Relaxed crystal structures

Na4SiO4 (I-4), relaxed in r2SCAN:
{"group": "I-4", "cell": {"a": 7.222, "c": 5.212}, "sites": [["Na", "8g", 0.2437, 0.1854, 0.5246], ["Si", "2a", 0, 0, 0], ["O", "8g", 0.1867, 0.0078, 0.1789]]}
